Relaxed structures: Fm-3m ThN(100) on I-4 Cu2ZnSnS4(100)

4 cells of ThN(100) on 1 of Cu2ZnSnS4(100), with [001] along [010]; the film is strained by +4.6% and +4.3% in the plane and −2.6% along its normal. The learned potential PET-MAD placed the film on the substrate, for up to three pairs of terminations. DFT then relaxed up to 6 Å on each side of the interface, with the rest of the substrate held and the rest of the film rigid, and the same atoms of each slab alone.

The strained slab of Fm-3m ThN(100) alone (20 N and 20 Th atoms), relaxed in r2SCAN+rVV10:
40
Lattice="5.3958 0 0 0 10.7689 0 0 0 23.04" pbc="T T F"
Th 0.488 2.464 6.59
Th 3.224 5.284 6.591
Th 0.527 7.836 6.589
Th 3.183 10.676 6.588
N 0.76 0.103 6.666
N 3.449 2.267 6.663
N 0.263 5.476 6.662
N 2.957 7.645 6.665
N 0.463 2.5 8.869
N 3.248 5.245 8.87
N 0.55 7.885 8.867
N 3.162 10.63 8.867
Th 3.191 2.575 9.091
Th 0.521 5.171 9.091
Th 3.219 7.958 9.089
Th 0.493 10.556 9.089
Th 0.507 2.526 11.524
N 3.205 2.526 11.524
N 0.507 5.218 11.524
Th 3.205 5.218 11.524
Th 0.507 7.911 11.524
N 3.205 7.911 11.524
N 0.507 10.603 11.524
Th 3.205 10.603 11.524
Th 3.209 2.523 13.968
Th 0.511 5.215 13.968
Th 3.209 7.907 13.968
Th 0.511 10.6 13.968
N 0.506 2.523 14.113
N 3.204 5.215 14.113
N 0.506 7.907 14.113
N 3.204 10.599 14.113
N 3.208 2.523 16.349
N 0.51 5.215 16.349
N 3.208 7.908 16.349
N 0.51 10.6 16.349
Th 0.511 2.52 16.412
Th 3.209 5.212 16.412
Th 0.511 7.904 16.412
Th 3.209 10.596 16.412

The interface (18 Cu, 20 N, 36 S, 9 Sn, 20 Th and 9 Zn atoms), relaxed in r2SCAN+rVV10:
112
Lattice="5.3958 0 0 0 10.7689 0 0 0 50.4" pbc="T T F"
S 1.429 9.623 6.996
S 3.938 6.584 7.061
Sn 2.661 8.156 8.31
Cu 0.255 10.191 8.703
Zn 5.148 5.97 8.76
Cu 2.686 2.675 9.528
S 1.24 1.166 9.854
S 4.138 4.163 9.906
S 1.423 6.748 10.004
S 4.058 9.38 9.985
Cu 2.729 5.372 11.281
Cu 0.019 8.05 11.265
Zn 2.709 10.719 11.278
Sn 0.029 2.676 11.369
S 4.102 6.687 12.581
S 1.262 9.462 12.619
S 3.975 1.28 12.743
S 1.463 4.11 12.715
Cu 0 0 14.007
Cu 2.698 2.692 14.007
Zn 0 5.385 14.007
Sn 2.698 8.077 14.007
S 1.393 1.3 15.277
S 3.968 4.085 15.312
S 1.305 6.684 15.435
S 4.125 9.469 15.4
Zn 2.698 0 16.705
Sn 0 2.692 16.705
Cu 2.698 5.385 16.705
Cu 0 8.077 16.705
S 4.091 6.684 17.975
S 1.27 9.469 18.01
S 4.003 1.3 18.133
S 1.428 4.085 18.098
Cu 0 0 19.403
Cu 2.698 2.692 19.403
Zn 0 5.385 19.403
Sn 2.698 8.077 19.403
S 1.393 1.3 20.673
S 3.968 4.085 20.708
S 1.305 6.684 20.83
S 4.125 9.469 20.796
Zn 2.698 0 22.101
Sn 0 2.692 22.101
Cu 2.698 5.385 22.101
Cu 0 8.077 22.101
S 4.091 6.684 23.371
S 1.27 9.469 23.406
S 4.003 1.3 23.528
S 1.428 4.085 23.494
Cu 0 0 24.799
Cu 2.698 2.692 24.799
Zn 0 5.385 24.799
Sn 2.698 8.077 24.799
S 1.365 1.324 25.966
S 3.933 4.147 26.121
S 4.129 9.438 26.2
S 1.309 6.691 26.273
Zn 2.537 10.704 27.345
Sn 0.086 2.782 27.466
Cu 2.662 5.387 27.624
Cu 0.07 8.116 27.613
S 3.958 1.254 28.577
S 4.065 6.78 28.852
S 1.292 9.572 28.955
S 1.569 4.026 29.187
Zn 0.556 5.99 29.76
Cu 5.226 0.08 30.137
Cu 3.024 2.678 30.164
Sn 3.28 8.717 30.333
S 1.625 7.048 31.464
S 4.432 1.693 31.597
Th 3.029 0.261 33.655
Th 0.344 3.112 33.68
Th 3.033 5.647 33.687
Th 0.315 8.514 33.674
N 0.648 0.034 33.927
N 2.723 3.36 33.935
N 0.013 5.428 33.905
N 3.3 8.7 33.911
N 3.03 0.351 36.036
N 3.03 5.74 36.039
N 0.321 8.419 36.028
N 0.335 3.032 36.051
Th 0.346 0.373 36.257
Th 3.02 3.004 36.26
Th 0.316 5.765 36.255
Th 3.035 8.395 36.256
N 0.332 0.347 38.7
Th 3.03 0.347 38.7
Th 0.332 3.039 38.7
N 3.03 3.039 38.7
N 0.332 5.732 38.7
Th 3.03 5.732 38.7
Th 0.332 8.424 38.7
N 3.03 8.424 38.7
Th 0.336 0.344 41.144
Th 3.034 3.036 41.144
Th 0.336 5.728 41.144
Th 3.034 8.421 41.144
N 3.028 0.344 41.289
N 0.331 3.036 41.289
N 3.028 5.728 41.289
N 0.331 8.42 41.289
N 0.335 0.344 43.524
N 3.033 3.036 43.524
N 0.335 5.729 43.524
N 3.033 8.421 43.524
Th 3.034 0.34 43.588
Th 0.336 3.033 43.588
Th 3.034 5.725 43.588
Th 0.336 8.417 43.588
